Relaxed structures: In0.5625Al0.375Ga0.0625As/GaAs0.0625Sb0.9375 on InP(001)

Each layer is strained to the substrate's lattice, and an alloy is one quasirandom cell.

A superlattice of the two layers (Al7As26Ga26In15Sb22), relaxed in r2SCAN:
96
Lattice="8.3226 0 0 0 8.3226 0 0 0 36.4904" pbc="T T T"
Al 4.183 0.018 0.737
In 4.157 4.146 0.713
In 8.318 4.143 0.727
In 8.289 0.014 0.754
As 2.188 8.309 2.142
As 6.125 0.087 2.244
As 6.232 4.069 2.319
As 2.079 4.181 2.271
In 2.114 2.045 3.737
Ga 6.199 2.055 3.738
In 2.121 6.285 3.797
In 6.202 6.262 3.777
As 8.225 1.967 5.14
As 4.252 2.08 5.257
As 8.318 6.346 5.308
As 4.167 6.239 5.427
Al 4.178 0.05 6.673
Al 8.303 0.052 6.666
Al 4.178 4.109 6.683
In 8.308 4.103 6.676
As 2.081 0.118 8.003
As 6.24 0.106 8.027
As 2.192 4.056 8.12
As 6.131 4.063 8.144
Al 2.116 2.05 9.53
Al 6.209 2.046 9.53
In 2.125 6.281 9.541
In 6.207 6.282 9.532
As 8.319 2.078 10.814
As 4.167 1.961 10.943
As 8.312 6.234 11.036
As 4.184 6.349 11.165
Al 4.181 0.062 12.52
In 8.3 0.065 12.491
In 4.195 4.091 12.507
In 8.283 4.084 12.502
As 2.174 0.035 13.91
As 6.15 0.126 14.011
As 2.076 4.14 14.002
As 6.241 4.04 14.146
In 2.095 2.06 15.541
In 2.097 6.274 15.481
In 6.227 6.29 15.518
Ga 6.225 2.032 15.575
As 8.245 2.04 17.012
As 4.237 2.053 17.047
As 0.018 6.28 17.062
As 4.144 6.267 17.097
Ga 8.307 4.15 18.333
Ga 4.176 4.149 18.369
Ga 0.061 0.01 18.454
Ga 4.099 0.009 18.47
As 2.077 0.016 19.902
Sb 2.071 4.142 19.896
Sb 6.25 4.166 19.937
Sb 6.246 8.319 19.967
Ga 2.077 1.984 21.393
Ga 2.077 6.336 21.361
Ga 6.245 2.087 21.498
Ga 6.245 6.237 21.506
Sb 0.025 2.065 23.019
Sb 4.136 2.066 23.014
Sb 0.034 6.257 23.011
Sb 4.127 6.256 23.006
Ga 0.021 4.163 24.572
Ga 4.141 4.163 24.571
Ga 0.003 8.321 24.597
Ga 4.158 8.321 24.596
Sb 6.243 4.163 26.148
Sb 2.079 0.001 26.161
Sb 2.08 4.161 26.158
Sb 6.244 8.322 26.156
Ga 2.078 2.084 27.72
Ga 6.246 2.07 27.739
Ga 2.077 6.24 27.717
Ga 6.246 6.253 27.737
Sb 0.018 2.07 29.311
Sb 4.145 2.061 29.294
Sb 0.016 6.253 29.305
Sb 4.146 6.262 29.288
Ga 4.158 4.165 30.817
Ga 0.004 4.165 30.86
Ga 0.097 8.32 30.912
Ga 4.07 8.32 30.903
Sb 6.24 0.001 32.375
Sb 2.103 4.172 32.406
Sb 6.221 4.163 32.397
As 2.088 8.313 32.379
Ga 2.103 1.974 33.849
Ga 6.221 2.07 33.946
Ga 6.221 6.255 33.946
Ga 2.103 6.351 33.894
Sb 0.025 2.062 35.415
Sb 0.003 6.257 35.446
Sb 4.137 1.982 35.493
Sb 4.163 6.341 35.526
